Relaxed crystal structures

Th3Au4 (R-3), relaxed in r2SCAN:
{"group": "R-3", "cell": {"a": 13.794, "c": 6.294}, "sites": [["Th", "18f", 0.0455, 0.2109, 0.2382], ["Au", "3a", 0, 0, 0], ["Au", "3b", 0, 0, 0.5], ["Au", "18f", 0.0552, 0.4472, 0.3758]]}

Ti3Pt4 (R-3), relaxed in r2SCAN:
{"group": "R-3", "cell": {"a": 11.87, "c": 5.403}, "sites": [["Ti", "18f", 0.0455, 0.2212, 0.2162], ["Pt", "3a", 0, 0, 0], ["Pt", "3b", 0, 0, 0.5], ["Pt", "18f", 0.0687, 0.4548, 0.3681]]}

Ir3Be4 (R-3), relaxed in r2SCAN:
{"group": "R-3", "cell": {"a": 10.38, "c": 4.729}, "sites": [["Ir", "18f", 0.0454, 0.2272, 0.1868], ["Be", "3a", 0, 0, 0], ["Be", "3b", 0, 0, 0.5], ["Be", "18f", 0.081, 0.4657, 0.3491]]}

Hf3RhPt3 (R-3), relaxed in r2SCAN:
{"group": "R-3", "cell": {"a": 12.36, "c": 5.551}, "sites": [["Hf", "18f", 0.0419, 0.2133, 0.2302], ["Rh", "3a", 0, 0, 0], ["Rh", "3b", 0, 0, 0.5], ["Pt", "18f", 0.0709, 0.4534, 0.3844]]}
